Relaxed crystal structures

Sr3Fe2O5 (Immm), relaxed in r2SCAN+U:
{"group": "Immm", "cell": {"a": 3.502, "b": 3.971, "c": 20.945}, "sites": [["Sr", "2a", 0, 0, 0], ["Sr", "4i", 0, 0, 0.1878], ["Fe", "4i", 0, 0, 0.4036], ["O", "2c", 0.5, 0.5, 0], ["O", "4i", 0, 0, 0.3073], ["O", "4j", 0.5, 0, 0.0955]]}

LaFe3(BO3)4 (R32), relaxed in r2SCAN+U:
{"group": "R32", "cell": {"a": 9.643, "c": 7.686}, "sites": [["La", "3a", 0, 0, 0], ["Fe", "9d", 0.5507, 0, 0], ["B", "3b", 0, 0, 0.5], ["B", "9e", 0.4458, 0, 0.5], ["O", "9e", 0.5891, 0, 0.5], ["O", "9e", 0.8565, 0, 0.5], ["O", "18f", 0.026, 0.2163, 0.1879]]}

LaAl3(BO3)4 (R32), relaxed in r2SCAN+U:
{"group": "R32", "cell": {"a": 9.365, "c": 7.357}, "sites": [["La", "3a", 0, 0, 0], ["Al", "9d", 0.5567, 0, 0], ["B", "3b", 0, 0, 0.5], ["B", "9e", 0.4401, 0, 0.5], ["O", "9e", 0.589, 0, 0.5], ["O", "9e", 0.8514, 0, 0.5], ["O", "18f", 0.0346, 0.2225, 0.195]]}
